Relaxed structures: P63/mmc Ru(0001) on I41md NbP(001)

5 cells of Ru(0001) on 3 of NbP(001), with [1-100] along [1-10]; the film is strained by +4.8% and +0.9% in the plane and −1.2% along its normal. The learned potential PET-MAD placed the film on the substrate, for up to three pairs of terminations. DFT then relaxed up to 6 Å on each side of the interface, with the rest of the substrate held and the rest of the film rigid, and the same atoms of each slab alone.

The interface (Nb15P15Ru30), relaxed in r2SCAN+rVV10:
60
Lattice="3.3343 3.3343 0 -6.6686 3.3343 0 0 0 38.4" pbc="T T F"
P -1.667 1.659 6.763
P -5.001 4.993 6.763
P -1.667 4.993 6.763
Nb -3.331 3.326 7.646
Nb 0.003 3.326 7.646
Nb -3.331 6.66 7.646
P 0.002 1.66 9.583
P -3.333 4.994 9.583
P 0.002 4.994 9.583
Nb -5 3.328 10.549
Nb -1.666 3.328 10.549
Nb 1.668 3.328 10.549
P 0 0 12.439
P -3.334 3.334 12.439
P 0 3.334 12.439
Nb -1.667 1.667 13.382
Nb 1.667 1.667 13.382
Nb -1.667 5.002 13.382
P -5.003 3.332 15.281
P -1.668 3.333 15.278
P 1.675 3.341 15.279
Nb 0.009 1.681 16.217
Nb -3.333 4.993 16.216
Nb -0.001 4.998 16.221
P -1.643 1.694 18.145
P 1.684 1.705 18.14
P -1.703 4.961 18.145
Nb -3.387 3.295 19.073
Nb -6.628 3.361 19.077
Nb 0.026 3.372 19.078
Ru -2.393 4.309 21.235
Ru -3.013 1.609 21.316
Ru -0.314 2.185 21.331
Ru -5.073 3.669 21.341
Ru 2.22 3.005 21.369
Ru -3.472 3.19 23.344
Ru -1.509 1.183 23.417
Ru 1.164 1.832 23.434
Ru -0.843 3.841 23.36
Ru -2.83 5.824 23.378
Ru -3.058 1.641 25.469
Ru -0.386 2.311 25.473
Ru 2.309 2.955 25.47
Ru -5.017 3.602 25.467
Ru -2.369 4.29 25.462
Ru -1.488 1.176 27.567
Ru 1.179 1.843 27.567
Ru -3.489 3.177 27.567
Ru -0.821 3.844 27.567
Ru -2.822 5.844 27.567
Ru -3.032 1.629 29.69
Ru -0.365 2.296 29.69
Ru 2.303 2.963 29.69
Ru -5.033 3.63 29.69
Ru -2.365 4.297 29.69
Ru -1.494 1.17 31.71
Ru 1.174 1.837 31.71
Ru -3.494 3.171 31.71
Ru -0.827 3.838 31.71
Ru -2.827 5.838 31.71

The strained slab of P63/mmc Ru(0001) alone (Ru30), relaxed in r2SCAN+rVV10:
30
Lattice="3.3343 3.3343 0 -6.6686 3.3343 0 0 0 24" pbc="T T F"
Ru -3.04 1.622 6.844
Ru -0.372 2.289 6.844
Ru 2.295 2.956 6.844
Ru -5.04 3.622 6.844
Ru -2.373 4.289 6.844
Ru -1.49 1.166 8.84
Ru 1.177 1.833 8.84
Ru -3.491 3.166 8.84
Ru -0.823 3.833 8.84
Ru -2.824 5.834 8.84
Ru -3.051 1.62 10.946
Ru -0.384 2.287 10.946
Ru 2.284 2.954 10.946
Ru -5.052 3.621 10.946
Ru -2.384 4.288 10.946
Ru -1.491 1.169 13.042
Ru 1.177 1.836 13.042
Ru -3.491 3.17 13.042
Ru -0.824 3.837 13.042
Ru -2.824 5.838 13.042
Ru -3.035 1.623 15.165
Ru -0.367 2.289 15.165
Ru 2.3 2.956 15.165
Ru -5.035 3.623 15.165
Ru -2.368 4.29 15.165
Ru -1.496 1.163 17.185
Ru 1.171 1.83 17.185
Ru -3.497 3.164 17.185
Ru -0.829 3.831 17.185
Ru -2.83 5.831 17.185
